Relaxed structures from a DFT study of an adlayer of PF3 on Si-terminated IrSi(011) (axes b < a < c)

They can include metastable forms and reference structures, such as a clean host or a free molecule. Learned potentials proposed many of the starting structures, and made any amorphous part.

A slab (F27Ir48P9Si48), relaxed in rev-vdW-DF2 with the first 48 atoms held:
132
Lattice="13.176 0 0 -5.5698 11.9409 0 0 0 25" pbc="T T F"
Si 6.923 2.416 6
Si -0.296 2.818 6
Si 2.237 5.401 6
Si 8.194 5.803 6
Si -2.449 8.386 6
Si 3.507 8.788 6
Si 6.04 11.371 6
Si -1.179 11.774 6
Ir 0.398 0.6 6.788
Ir 4.62 2.107 6.788
Ir 8.888 3.585 6.788
Ir -0.066 5.092 6.788
Ir 4.201 6.571 6.788
Ir 8.423 8.078 6.788
Ir -0.485 9.556 6.788
Ir 3.737 11.063 6.788
Ir 6.696 0.194 7.05
Ir 10.963 1.672 7.05
Ir 2.009 3.179 7.05
Ir 6.277 4.657 7.05
Ir -2.677 6.164 7.05
Ir 1.59 7.643 7.05
Ir 5.812 9.15 7.05
Ir -3.096 10.628 7.05
Si 2.703 0.961 7.837
Si 8.66 1.364 7.837
Si 11.193 3.947 7.837
Si 3.973 4.349 7.837
Si 6.506 6.932 7.837
Si -0.713 7.334 7.837
Si 1.82 9.917 7.837
Si 7.777 10.319 7.837
Si 12.434 0.724 8.916
Si 5.215 1.126 8.916
Si 7.747 3.709 8.916
Si 0.528 4.111 8.916
Si 3.061 6.694 8.916
Si 9.018 7.096 8.916
Si -1.625 9.68 8.916
Si 4.331 10.082 8.916
Ir 10.131 0.415 9.704
Ir 1.222 1.894 9.704
Ir 5.444 3.401 9.704
Ir 9.712 4.879 9.704
Ir 0.758 6.386 9.704
Ir 5.025 7.864 9.704
Ir -3.929 9.371 9.704
Ir 0.339 10.849 9.704
Ir 7.532 1.51 9.9
Ir -1.389 2.98 9.906
Ir 2.849 4.479 9.896
Ir 7.102 5.972 9.9
Ir -1.841 7.469 9.895
Ir 2.428 8.977 9.918
Ir -2.264 11.939 9.895
Ir 6.638 10.415 9.958
Si 2.64 11.252 10.656
Si 3.564 2.24 10.762
Si 9.475 2.675 10.795
Si -1.139 5.228 10.766
Si 4.781 5.648 10.756
Si 7.367 8.203 10.825
Si 0.077 8.653 10.762
Si -4.606 11.633 10.792
Si 8.564 5.141 11.84
Si 3.894 8.041 11.812
Si -3.216 8.448 11.844
Si 5.432 11.474 11.827
Si 0.072 2.171 11.87
Si 6.181 2.442 11.86
Si 1.475 5.418 11.852
Si -0.806 11.072 11.852
Ir 6.858 0.243 12.515
Ir 2.212 3.253 12.496
Ir 6.292 4.829 12.479
Ir -2.509 6.253 12.494
Ir 1.577 7.789 12.463
Ir -3.099 10.83 12.478
Ir 10.994 1.862 12.569
Ir 5.877 9.28 12.841
Ir 3.29 10.236 12.769
Si 9.131 0.593 13.248
Ir 4.224 1.285 13.195
Ir 8.354 2.845 13.189
Ir -0.496 4.283 13.215
Ir 3.661 5.823 13.197
Ir 8.001 7.337 13.196
Ir -1.032 8.826 13.16
Si 1.884 1.077 13.333
Si -0.252 6.598 13.331
Si 5.688 6.949 13.323
Si 4.45 3.608 13.359
Si 10.338 4.07 13.352
Si 8.281 9.65 13.43
Si 1.015 9.979 13.361
Ir 7.499 11.865 13.415
P 4.774 9.692 14.786
P 4.364 0.76 15.331
P 8.213 6.721 15.335
P -1.409 8.71 15.34
P 7.924 2.674 15.357
P -0.401 3.798 15.362
P 3.228 5.826 15.37
F 3.523 8.898 15.376
F 4.501 11.095 15.485
P 7.561 11.854 15.65
F 11.933 2.587 15.929
F 7.202 5.659 15.928
F 9.549 6.095 15.89
F -2.158 11.595 15.934
F 5.705 0.266 15.99
F 6.53 2.999 16.024
F 1.879 6.357 15.996
F -2.793 9.001 16.032
F 5.739 9.197 15.963
F 8.176 1.277 16.064
F 0.956 3.507 16.09
F -1.105 7.351 16.085
F 3.334 4.471 16.168
F 1.004 0.92 16.279
F 8.839 3.507 16.335
F 4.238 6.614 16.291
F -0.487 9.592 16.273
F 8.174 10.545 16.297
F 4.016 1.884 16.373
F -0.946 4.863 16.378
F 8.015 7.803 16.45
F 12.008 0.133 16.727
P 2.257 10.132 18.047
F 1.9 8.58 18.127
F 3.783 10.017 18.492
F 1.655 10.559 19.458

A slab (F27Ir48P9Si48), relaxed in rev-vdW-DF2 with the first 48 atoms held:
132
Lattice="13.176 0 0 -5.5698 11.9409 0 0 0 25" pbc="T T F"
Si 6.923 2.416 6
Si -0.296 2.818 6
Si 2.237 5.401 6
Si 8.194 5.803 6
Si -2.449 8.386 6
Si 3.507 8.788 6
Si 6.04 11.371 6
Si -1.179 11.774 6
Ir 0.398 0.6 6.788
Ir 4.62 2.107 6.788
Ir 8.888 3.585 6.788
Ir -0.066 5.092 6.788
Ir 4.201 6.571 6.788
Ir 8.423 8.078 6.788
Ir -0.485 9.556 6.788
Ir 3.737 11.063 6.788
Ir 6.696 0.194 7.05
Ir 10.963 1.672 7.05
Ir 2.009 3.179 7.05
Ir 6.277 4.657 7.05
Ir -2.677 6.164 7.05
Ir 1.59 7.643 7.05
Ir 5.812 9.15 7.05
Ir -3.096 10.628 7.05
Si 2.703 0.961 7.837
Si 8.66 1.364 7.837
Si 11.193 3.947 7.837
Si 3.973 4.349 7.837
Si 6.506 6.932 7.837
Si -0.713 7.334 7.837
Si 1.82 9.917 7.837
Si 7.777 10.319 7.837
Si 12.434 0.724 8.916
Si 5.215 1.126 8.916
Si 7.747 3.709 8.916
Si 0.528 4.111 8.916
Si 3.061 6.694 8.916
Si 9.018 7.096 8.916
Si -1.625 9.68 8.916
Si 4.331 10.082 8.916
Ir 10.131 0.415 9.704
Ir 1.222 1.894 9.704
Ir 5.444 3.401 9.704
Ir 9.712 4.879 9.704
Ir 0.758 6.386 9.704
Ir 5.025 7.864 9.704
Ir -3.929 9.371 9.704
Ir 0.339 10.849 9.704
Ir 7.538 1.499 9.927
Ir 11.784 2.975 9.909
Ir 2.848 4.479 9.89
Ir 7.098 5.96 9.877
Ir -1.848 7.472 9.884
Ir 2.424 8.971 9.915
Ir 6.634 10.408 9.919
Ir -2.262 11.932 9.874
Si 3.591 2.22 10.739
Si 4.765 5.669 10.721
Si 0.051 8.674 10.739
Si 2.644 11.22 10.705
Si 9.473 2.673 10.795
Si -1.147 5.221 10.769
Si 7.369 8.198 10.801
Si -4.599 11.615 10.752
Si 8.531 5.13 11.833
Si 3.826 8.19 11.799
Si 5.445 11.501 11.763
Si 0.042 2.207 11.866
Si 6.198 2.357 11.863
Si 1.432 5.363 11.853
Si -3.313 8.45 11.877
Si -0.73 11.026 11.914
Ir 2.208 3.212 12.43
Ir 6.256 4.816 12.423
Ir -2.551 6.241 12.438
Ir 1.532 7.773 12.362
Ir -3.058 10.815 12.443
Ir 7.031 0.107 12.533
Ir 10.954 1.853 12.574
Ir 5.787 9.332 12.682
Ir 3.619 5.773 13.101
Ir 7.936 7.356 13.114
Ir -1.063 8.801 13.127
Ir 7.486 11.838 13.13
Si 1.911 1.029 13.197
Ir 4.261 1.246 13.156
Ir 8.328 2.837 13.165
Si 5.612 6.984 13.195
Si 4.447 3.578 13.313
Si 10.318 4.078 13.349
Ir -0.519 4.296 13.296
Si -0.305 6.595 13.284
Si 1.07 9.835 13.482
Si 9.178 0.666 13.584
Si 8.329 9.662 13.665
P 4.759 9.705 14.647
Ir 2.802 10.754 14.697
P 3.024 5.757 15.229
F -4.473 9.683 15.235
P 12.812 0.48 15.284
P 4.215 0.807 15.329
P 7.703 2.742 15.293
P 7.972 6.719 15.285
P -1.464 8.653 15.315
F 4.537 8.258 15.364
F 0.675 1.656 15.541
P -0.629 4.33 15.563
F 8.795 5.451 15.735
F 2.229 4.506 15.784
F 5.76 10.167 15.821
F 11.532 1.189 15.887
F 7.068 1.425 15.898
F 6.643 3.728 15.907
F 6.568 6.3 15.874
F 2.143 6.895 15.852
F -2.298 7.433 15.87
F 2.87 0.333 16.001
F -0.413 11.705 16.022
F 11.064 4.275 16.122
F -0.264 5.771 16.116
F -0.176 8.457 16.209
F -2.118 9.76 16.202
F 4.453 2.035 16.291
F 4.144 5.728 16.328
F 8.825 2.885 16.381
F 8.358 7.626 16.499
F 7.648 11.618 16.566
F 0.005 3.568 16.787
P 2.616 10.38 16.844
F 3.1 9.062 17.543
F 1.255 10.55 17.601
F 3.454 11.41 17.688

A slab (F27Ir48P9Si48), relaxed in rev-vdW-DF2 with the first 48 atoms held:
132
Lattice="13.176 0 0 -5.5698 11.9409 0 0 0 25" pbc="T T F"
Si 6.923 2.416 6
Si -0.296 2.818 6
Si 2.237 5.401 6
Si 8.194 5.803 6
Si -2.449 8.386 6
Si 3.507 8.788 6
Si 6.04 11.371 6
Si -1.179 11.774 6
Ir 0.398 0.6 6.788
Ir 4.62 2.107 6.788
Ir 8.888 3.585 6.788
Ir -0.066 5.092 6.788
Ir 4.201 6.571 6.788
Ir 8.423 8.078 6.788
Ir -0.485 9.556 6.788
Ir 3.737 11.063 6.788
Ir 6.696 0.194 7.05
Ir 10.963 1.672 7.05
Ir 2.009 3.179 7.05
Ir 6.277 4.657 7.05
Ir -2.677 6.164 7.05
Ir 1.59 7.643 7.05
Ir 5.812 9.15 7.05
Ir -3.096 10.628 7.05
Si 2.703 0.961 7.837
Si 8.66 1.364 7.837
Si 11.193 3.947 7.837
Si 3.973 4.349 7.837
Si 6.506 6.932 7.837
Si -0.713 7.334 7.837
Si 1.82 9.917 7.837
Si 7.777 10.319 7.837
Si 12.434 0.724 8.916
Si 5.215 1.126 8.916
Si 7.747 3.709 8.916
Si 0.528 4.111 8.916
Si 3.061 6.694 8.916
Si 9.018 7.096 8.916
Si -1.625 9.68 8.916
Si 4.331 10.082 8.916
Ir 10.131 0.415 9.704
Ir 1.222 1.894 9.704
Ir 5.444 3.401 9.704
Ir 9.712 4.879 9.704
Ir 0.758 6.386 9.704
Ir 5.025 7.864 9.704
Ir -3.929 9.371 9.704
Ir 0.339 10.849 9.704
Ir 7.539 1.507 9.897
Ir 11.782 2.975 9.911
Ir 2.845 4.481 9.883
Ir 7.1 5.963 9.88
Ir -1.835 7.472 9.897
Ir 2.423 8.961 9.923
Ir 6.625 10.404 9.928
Ir -2.264 11.936 9.886
Si 4.759 5.67 10.731
Si 2.653 11.223 10.685
Si 3.582 2.229 10.761
Si 9.478 2.668 10.794
Si -1.135 5.218 10.795
Si 7.357 8.2 10.79
Si 0.086 8.652 10.779
Si -4.612 11.631 10.766
Si 8.557 5.127 11.829
Si 3.837 8.235 11.831
Si -3.229 8.445 11.825
Si 5.515 11.535 11.779
Si 0.046 2.256 11.873
Si 6.168 2.394 11.858
Si 1.455 5.433 11.858
Si -0.786 11.11 11.871
Ir 6.978 0.184 12.446
Ir 2.211 3.259 12.433
Ir 6.275 4.828 12.423
Ir -2.533 6.254 12.475
Ir 1.597 7.834 12.515
Ir -3.077 10.836 12.454
Ir 10.983 1.863 12.604
Ir 5.813 9.357 12.783
Ir 8.347 2.816 13.128
Ir 7.95 7.357 13.114
Si 1.911 1.079 13.213
Ir 3.633 5.794 13.153
Si 5.621 6.979 13.182
Ir -1.055 8.841 13.166
Ir 4.246 1.282 13.275
Si 4.447 3.601 13.344
Ir -0.504 4.336 13.318
Si -0.275 6.634 13.339
Si 1.032 9.97 13.345
Ir 7.506 11.874 13.271
Si 9.161 0.567 13.425
Si 10.334 4.071 13.356
Si 8.273 9.657 13.41
Ir 3.301 10.28 14.009
P 5.331 9.497 15.02
P 7.673 2.692 15.227
P -1.875 8.785 15.221
P 3.058 5.791 15.281
P 8.02 6.639 15.263
P 12.895 0.51 15.406
P 3.998 0.959 15.479
P -0.597 4.382 15.589
F 8.819 5.332 15.637
F 6.871 9.191 15.579
F -3.273 9.452 15.575
F 7.067 1.317 15.689
F 0.804 1.621 15.732
F 2.176 4.601 15.822
F 4.816 8.199 15.788
F 6.542 3.593 15.863
F 6.644 6.221 15.903
F 2.256 6.98 15.926
F -2.189 7.38 15.868
F 11.655 1.252 16.043
F -2.735 11.939 15.959
F -0.201 5.82 16.143
P 2.602 10.488 16.074
F 3.526 2.277 16.216
F 11.097 4.348 16.155
F 5.284 10.599 16.202
F 1.066 10.604 16.333
F 8.738 2.82 16.376
F 4.178 5.663 16.374
F -1.092 9.382 16.443
F 8.51 7.494 16.48
F 4.996 0.506 16.602
F 7.697 11.524 16.619
F 0.021 3.605 16.811
F 3.081 11.695 16.949
F 2.894 9.358 17.12

A slab (F27Ir48P9Si48), relaxed in rev-vdW-DF2 with the first 48 atoms held:
132
Lattice="13.176 0 0 -5.5698 11.9409 0 0 0 25" pbc="T T F"
Si 6.923 2.416 6
Si -0.296 2.818 6
Si 2.237 5.401 6
Si 8.194 5.803 6
Si -2.449 8.386 6
Si 3.507 8.788 6
Si 6.04 11.371 6
Si -1.179 11.774 6
Ir 0.398 0.6 6.788
Ir 4.62 2.107 6.788
Ir 8.888 3.585 6.788
Ir -0.066 5.092 6.788
Ir 4.201 6.571 6.788
Ir 8.423 8.078 6.788
Ir -0.485 9.556 6.788
Ir 3.737 11.063 6.788
Ir 6.696 0.194 7.05
Ir 10.963 1.672 7.05
Ir 2.009 3.179 7.05
Ir 6.277 4.657 7.05
Ir -2.677 6.164 7.05
Ir 1.59 7.643 7.05
Ir 5.812 9.15 7.05
Ir -3.096 10.628 7.05
Si 2.703 0.961 7.837
Si 8.66 1.364 7.837
Si 11.193 3.947 7.837
Si 3.973 4.349 7.837
Si 6.506 6.932 7.837
Si -0.713 7.334 7.837
Si 1.82 9.917 7.837
Si 7.777 10.319 7.837
Si 12.434 0.724 8.916
Si 5.215 1.126 8.916
Si 7.747 3.709 8.916
Si 0.528 4.111 8.916
Si 3.061 6.694 8.916
Si 9.018 7.096 8.916
Si -1.625 9.68 8.916
Si 4.331 10.082 8.916
Ir 10.131 0.415 9.704
Ir 1.222 1.894 9.704
Ir 5.444 3.401 9.704
Ir 9.712 4.879 9.704
Ir 0.758 6.386 9.704
Ir 5.025 7.864 9.704
Ir -3.929 9.371 9.704
Ir 0.339 10.849 9.704
Ir 7.539 1.497 9.925
Ir 11.783 2.974 9.911
Ir 2.847 4.479 9.891
Ir 7.099 5.96 9.874
Ir -1.849 7.471 9.883
Ir 2.421 8.967 9.911
Ir 6.634 10.41 9.918
Ir -2.263 11.93 9.872
Si 3.587 2.216 10.736
Si 4.764 5.671 10.714
Si 0.048 8.674 10.732
Si 2.651 11.217 10.705
Si 9.475 2.669 10.798
Si -1.15 5.224 10.766
Si 7.367 8.199 10.799
Si -4.602 11.617 10.761
Si 8.534 5.125 11.832
Si 3.814 8.187 11.794
Si 5.458 11.501 11.765
Si 0.033 2.19 11.871
Si 6.204 2.345 11.86
Si 1.416 5.351 11.853
Si -3.316 8.448 11.875
Si -0.732 11.024 11.918
Ir 1.524 7.763 12.348
Ir 2.186 3.194 12.421
Ir 6.259 4.808 12.403
Ir -2.551 6.239 12.437
Ir -3.064 10.82 12.439
Ir 7.027 0.105 12.521
Ir 10.957 1.846 12.585
Ir 5.768 9.32 12.665
Ir 3.61 5.75 13.087
Ir 7.921 7.347 13.107
Ir -1.063 8.798 13.115
Si 1.889 1.024 13.25
Ir 4.246 1.242 13.151
Ir 8.33 2.828 13.171
Si 5.597 6.973 13.179
Ir 7.48 11.817 13.19
Si 4.451 3.563 13.271
Ir -0.526 4.293 13.311
Si -0.303 6.592 13.308
Si 10.313 4.078 13.354
Si 1.089 9.821 13.479
Si 9.171 0.645 13.569
Si 8.343 9.645 13.666
P 4.716 9.679 14.623
Ir 2.777 10.756 14.732
P 3.008 5.587 15.215
F -4.365 9.626 15.211
P 12.698 0.338 15.35
P 4.223 0.853 15.332
P 7.713 2.728 15.299
P 7.913 6.701 15.28
F 4.389 8.223 15.277
P -1.521 8.684 15.29
P -0.653 4.203 15.549
F 0.298 1.664 15.743
F 2.773 4.122 15.755
F 8.827 5.513 15.789
F 6.517 6.165 15.795
F 1.698 6.272 15.769
F -2.534 7.613 15.831
F 5.772 9.984 15.805
F 7.143 1.391 15.926
F 6.613 3.676 15.9
F 2.854 0.452 16.018
F 11.304 0.712 15.979
F -0.419 11.749 16.032
F -1.117 5.589 16.148
F 11.389 3.339 16.224
F -0.286 8.297 16.202
F -2.019 9.872 16.173
F 4.519 2.075 16.28
F 8.822 2.948 16.388
F 3.967 6.021 16.375
F 8.131 7.652 16.502
F 0.461 3.958 16.626
F 7.691 11.454 16.556
P 2.498 10.118 16.812
F 2.412 8.619 17.265
F 1.295 10.692 17.636
F 3.646 10.578 17.784

A slab (F30Ir48P10Si48), relaxed in rev-vdW-DF2 with the first 48 atoms held:
136
Lattice="13.176 0 0 -5.5698 11.9409 0 0 0 25" pbc="T T F"
Si 6.923 2.416 6
Si -0.296 2.818 6
Si 2.237 5.401 6
Si 8.194 5.803 6
Si -2.449 8.386 6
Si 3.507 8.788 6
Si 6.04 11.371 6
Si -1.179 11.774 6
Ir 0.398 0.6 6.788
Ir 4.62 2.107 6.788
Ir 8.888 3.585 6.788
Ir -0.066 5.092 6.788
Ir 4.201 6.571 6.788
Ir 8.423 8.078 6.788
Ir -0.485 9.556 6.788
Ir 3.737 11.063 6.788
Ir 6.696 0.194 7.05
Ir 10.963 1.672 7.05
Ir 2.009 3.179 7.05
Ir 6.277 4.657 7.05
Ir -2.677 6.164 7.05
Ir 1.59 7.643 7.05
Ir 5.812 9.15 7.05
Ir -3.096 10.628 7.05
Si 2.703 0.961 7.837
Si 8.66 1.364 7.837
Si 11.193 3.947 7.837
Si 3.973 4.349 7.837
Si 6.506 6.932 7.837
Si -0.713 7.334 7.837
Si 1.82 9.917 7.837
Si 7.777 10.319 7.837
Si 12.434 0.724 8.916
Si 5.215 1.126 8.916
Si 7.747 3.709 8.916
Si 0.528 4.111 8.916
Si 3.061 6.694 8.916
Si 9.018 7.096 8.916
Si -1.625 9.68 8.916
Si 4.331 10.082 8.916
Ir 10.131 0.415 9.704
Ir 1.222 1.894 9.704
Ir 5.444 3.401 9.704
Ir 9.712 4.879 9.704
Ir 0.758 6.386 9.704
Ir 5.025 7.864 9.704
Ir -3.929 9.371 9.704
Ir 0.339 10.849 9.704
Ir 7.532 1.501 9.874
Ir 11.74 2.923 9.916
Ir 2.84 4.474 9.902
Ir 7.105 5.953 9.867
Ir -1.846 7.466 9.902
Ir 2.435 8.966 9.915
Ir -2.261 11.935 9.912
Ir 6.646 10.434 10.011
Si 2.659 11.223 10.649
Si -4.546 11.616 10.7
Si 3.535 2.257 10.751
Si 9.446 2.69 10.791
Si -1.173 5.215 10.795
Si 4.754 5.689 10.767
Si 7.364 8.184 10.786
Si 0.076 8.659 10.778
Si 0.042 2.449 11.758
Si 6.161 2.42 11.81
Si 5.527 11.555 11.811
Si 8.631 5.101 11.855
Si 1.592 5.483 11.857
Si 3.917 8.248 11.853
Si -3.182 8.498 11.868
Si -0.855 11.06 11.886
Ir 6.937 0.19 12.36
Ir 6.31 4.85 12.392
Ir -2.545 6.292 12.549
Ir 1.652 7.864 12.46
Ir -3.224 10.941 12.528
Ir 2.16 3.282 12.555
Ir 11.12 1.815 12.796
Ir 8.377 2.83 13.034
Ir 5.809 9.453 12.954
Ir 4.184 1.315 13.056
Ir 7.963 7.38 13.097
Si 4.442 3.646 13.25
Ir -0.482 4.386 13.178
Si -0.257 6.673 13.17
Ir -1.008 8.891 13.229
Ir 3.707 5.844 13.287
Si 5.681 6.996 13.281
Si 8.201 9.679 13.329
Si 1.073 9.98 13.305
Si 9.023 0.566 13.388
Si 1.828 1.145 13.468
Si 10.357 4.13 13.696
Ir 3.255 10.318 14.13
Ir 7.659 11.817 14.292
P 11.591 1.261 14.882
P 7.531 3.192 15.078
P 4.489 0.833 15.173
P 5.3 9.586 15.197
F 10.229 3.95 15.311
P 0.164 4.367 15.322
P 8.509 7.14 15.305
F 5.966 3.165 15.414
P -0.956 8.417 15.45
P 3.718 5.703 15.537
F 1.05 5.644 15.618
F 5.949 0.725 15.743
F 10.306 0.878 15.737
F 7.703 4.606 15.726
F 4.817 8.219 15.837
F -3.889 8.442 15.764
F 6.822 9.322 15.791
F -1.671 11.459 15.796
F 1.143 3.297 15.922
F 9.522 6.149 15.949
F -1.448 6.999 15.929
F 0.534 8.179 15.934
F 12.083 2.22 16.046
F 5.191 5.751 16.109
P 2.472 10.489 16.194
F 3.93 1.816 16.262
F 8.01 2.358 16.32
F 3.35 4.349 16.25
P -4.859 11.71 16.366
F 7.456 7.065 16.465
F 0.935 10.503 16.51
F 5.106 10.509 16.505
F -0.748 4.574 16.584
F 3.058 6.674 16.577
F -1.457 9.207 16.71
F 1.55 0.968 16.913
F -3.986 10.563 16.943
F 2.836 11.732 17.067
F 2.843 9.361 17.212
F 7.2 11.73 17.458

A slab (F30Ir48P10Si48), relaxed in rev-vdW-DF2 with the first 48 atoms held:
136
Lattice="13.176 0 0 -5.5698 11.9409 0 0 0 25" pbc="T T F"
Si 6.923 2.416 6
Si -0.296 2.818 6
Si 2.237 5.401 6
Si 8.194 5.803 6
Si -2.449 8.386 6
Si 3.507 8.788 6
Si 6.04 11.371 6
Si -1.179 11.774 6
Ir 0.398 0.6 6.788
Ir 4.62 2.107 6.788
Ir 8.888 3.585 6.788
Ir -0.066 5.092 6.788
Ir 4.201 6.571 6.788
Ir 8.423 8.078 6.788
Ir -0.485 9.556 6.788
Ir 3.737 11.063 6.788
Ir 6.696 0.194 7.05
Ir 10.963 1.672 7.05
Ir 2.009 3.179 7.05
Ir 6.277 4.657 7.05
Ir -2.677 6.164 7.05
Ir 1.59 7.643 7.05
Ir 5.812 9.15 7.05
Ir -3.096 10.628 7.05
Si 2.703 0.961 7.837
Si 8.66 1.364 7.837
Si 11.193 3.947 7.837
Si 3.973 4.349 7.837
Si 6.506 6.932 7.837
Si -0.713 7.334 7.837
Si 1.82 9.917 7.837
Si 7.777 10.319 7.837
Si 12.434 0.724 8.916
Si 5.215 1.126 8.916
Si 7.747 3.709 8.916
Si 0.528 4.111 8.916
Si 3.061 6.694 8.916
Si 9.018 7.096 8.916
Si -1.625 9.68 8.916
Si 4.331 10.082 8.916
Ir 10.131 0.415 9.704
Ir 1.222 1.894 9.704
Ir 5.444 3.401 9.704
Ir 9.712 4.879 9.704
Ir 0.758 6.386 9.704
Ir 5.025 7.864 9.704
Ir -3.929 9.371 9.704
Ir 0.339 10.849 9.704
Ir 7.521 1.478 9.883
Ir 2.835 4.466 9.863
Ir 7.092 5.944 9.869
Ir -1.855 7.481 9.884
Ir 2.423 8.946 9.912
Ir -2.259 11.921 9.882
Ir 6.619 10.436 9.985
Ir 11.778 2.959 10.075
Si -1.177 5.273 10.62
Si 3.575 2.22 10.679
Si 4.739 5.679 10.744
Si 2.666 11.206 10.665
Si -4.57 11.601 10.675
Si 9.439 2.635 10.793
Si 7.331 8.198 10.754
Si 0.081 8.646 10.771
Si 6.157 2.349 11.806
Si 8.519 5.06 11.809
Si 1.558 5.4 11.789
Si 3.843 8.248 11.838
Si -0.113 1.925 11.926
Si -3.228 8.416 11.855
Si -0.833 10.992 11.862
Si 5.556 11.703 11.933
Ir 2.136 3.166 12.336
Ir 6.954 0.116 12.412
Ir 6.242 4.797 12.389
Ir -2.582 6.177 12.43
Ir -3.189 10.813 12.416
Ir 1.612 7.753 12.475
Ir -0.585 4.111 12.791
Ir 5.747 9.399 12.867
Ir 4.172 1.218 13.031
Si -0.324 6.532 13.026
Ir 8.305 2.777 13.06
Ir 7.924 7.333 13.05
Si 4.352 3.556 13.177
Ir 3.647 5.76 13.238
Si 5.614 6.955 13.212
Ir -1.038 8.77 13.176
Si 1.854 1.045 13.316
Si 8.162 9.657 13.279
Si 1.011 9.889 13.282
Si 10.282 3.984 13.391
Si 9.013 0.436 13.596
Ir 7.486 11.903 13.686
Ir 10.887 1.715 13.91
Ir 3.175 10.131 14.128
P 0.019 4.133 14.897
P 7.364 2.997 15.084
P 5.212 9.417 15.121
P 4.375 0.677 15.152
P 8.432 6.89 15.197
F 0.886 5.383 15.317
F 5.796 3.004 15.38
P -1.069 8.229 15.384
P 3.557 5.535 15.465
F 0.858 3.04 15.614
F 9.389 5.707 15.605
F 6.772 9.201 15.664
F -1.824 11.291 15.689
F 5.796 0.499 15.784
F -1.657 6.836 15.824
F 4.819 8.01 15.756
P -5.125 11.647 15.849
F 0.388 7.876 15.898
F 9.241 8.032 15.91
F 7.613 4.222 16.018
F -1.064 4.401 16.003
P 10.835 1.942 16.095
F 3.085 4.171 16.108
F 4.979 5.521 16.149
F 3.797 1.639 16.249
F 7.764 1.906 16.152
P 2.341 10.211 16.166
F -4.177 10.448 16.193
F 7.353 6.709 16.319
F 0.789 10.2 16.4
F 5.016 10.323 16.433
F 1.361 0.819 16.475
F 2.843 6.501 16.472
F -1.551 9.033 16.643
F 10.013 3.149 16.702
F 10.168 0.822 16.948
F 12.104 2.096 17.025
F 2.706 9.048 17.145
F 2.618 11.4 17.134
F 7.092 11.503 17.076

A slab (F30Ir48P10Si48), relaxed in rev-vdW-DF2 with the first 48 atoms held:
136
Lattice="13.176 0 0 -5.5698 11.9409 0 0 0 25" pbc="T T F"
Si 6.923 2.416 6
Si -0.296 2.818 6
Si 2.237 5.401 6
Si 8.194 5.803 6
Si -2.449 8.386 6
Si 3.507 8.788 6
Si 6.04 11.371 6
Si -1.179 11.774 6
Ir 0.398 0.6 6.788
Ir 4.62 2.107 6.788
Ir 8.888 3.585 6.788
Ir -0.066 5.092 6.788
Ir 4.201 6.571 6.788
Ir 8.423 8.078 6.788
Ir -0.485 9.556 6.788
Ir 3.737 11.063 6.788
Ir 6.696 0.194 7.05
Ir 10.963 1.672 7.05
Ir 2.009 3.179 7.05
Ir 6.277 4.657 7.05
Ir -2.677 6.164 7.05
Ir 1.59 7.643 7.05
Ir 5.812 9.15 7.05
Ir -3.096 10.628 7.05
Si 2.703 0.961 7.837
Si 8.66 1.364 7.837
Si 11.193 3.947 7.837
Si 3.973 4.349 7.837
Si 6.506 6.932 7.837
Si -0.713 7.334 7.837
Si 1.82 9.917 7.837
Si 7.777 10.319 7.837
Si 12.434 0.724 8.916
Si 5.215 1.126 8.916
Si 7.747 3.709 8.916
Si 0.528 4.111 8.916
Si 3.061 6.694 8.916
Si 9.018 7.096 8.916
Si -1.625 9.68 8.916
Si 4.331 10.082 8.916
Ir 10.131 0.415 9.704
Ir 1.222 1.894 9.704
Ir 5.444 3.401 9.704
Ir 9.712 4.879 9.704
Ir 0.758 6.386 9.704
Ir 5.025 7.864 9.704
Ir -3.929 9.371 9.704
Ir 0.339 10.849 9.704
Ir 7.528 1.5 9.873
Ir 11.746 2.925 9.915
Ir 2.838 4.468 9.911
Ir 7.101 5.956 9.864
Ir -1.843 7.477 9.878
Ir 2.428 8.962 9.916
Ir -2.266 11.933 9.903
Ir 6.638 10.427 10.004
Si 2.656 11.228 10.658
Si -4.555 11.621 10.7
Si 3.538 2.24 10.805
Si 9.449 2.668 10.793
Si -1.134 5.214 10.774
Si 4.755 5.672 10.757
Si 7.358 8.191 10.778
Si 0.079 8.662 10.752
Si 6.166 2.418 11.836
Si 0.036 2.505 11.766
Si 8.594 5.129 11.813
Si 3.882 8.239 11.834
Si 1.613 5.478 11.876
Si -3.255 8.512 11.853
Si -0.878 11.131 11.881
Si 5.604 11.511 11.858
Ir 6.936 0.218 12.381
Ir 6.306 4.831 12.376
Ir -2.509 6.296 12.432
Ir 1.64 7.87 12.477
Ir -3.243 10.943 12.515
Ir 2.137 3.265 12.585
Ir 11.169 1.757 12.815
Ir 5.758 9.369 12.972
Ir 8.454 2.838 13.092
Ir 7.968 7.369 13.066
Ir -1.077 8.873 13.112
Ir 4.16 1.323 13.159
Si -0.249 6.686 13.21
Si 5.648 6.944 13.234
Si 9.088 0.539 13.332
Si 4.45 3.623 13.299
Ir -0.46 4.411 13.315
Si 0.987 9.998 13.261
Si 10.388 4.131 13.421
Ir 3.677 5.788 13.376
Si 8.15 9.702 13.409
Si 1.716 1.113 13.488
Ir 3.194 10.295 13.996
Ir 7.47 11.831 14.236
P 11.53 1.552 15.065
P 8.34 6.559 15.146
P 5.013 9.211 15.132
P 7.682 2.816 15.208
P -1.686 8.698 15.232
P 4.067 0.968 15.356
F 9.501 5.493 15.407
F 10.622 2.954 15.459
F 6.227 3.355 15.507
P -0.076 4.704 15.507
P 3.627 5.554 15.615
F 0.394 6.215 15.749
F 6.23 8.283 15.725
F -3.018 9.369 15.737
F 7.205 5.69 15.775
F -1.988 7.265 15.821
F 4.001 8.165 15.807
F 7.554 1.405 15.89
F -1.732 11.467 15.927
F 10.498 0.749 15.962
F 2.801 1.671 16.001
P 2.262 10.475 15.982
F 3.577 4.059 16.131
F 0.847 11.142 16.077
F -0.61 2.106 16.167
F 1.061 4.009 16.331
F 8.372 3.489 16.443
F 4.937 5.908 16.399
F 8.628 7.426 16.413
F -0.741 9.129 16.406
F 5.213 10.204 16.352
P 7.869 11.337 16.366
F 5.058 1.434 16.478
F -1.173 4.73 16.631
F 2.646 6.183 16.665
F 1.913 9.163 16.763
F 7.9 9.847 16.829
F -3.996 11.788 17.088
F 2.952 11.236 17.158
F 6.888 11.86 17.471
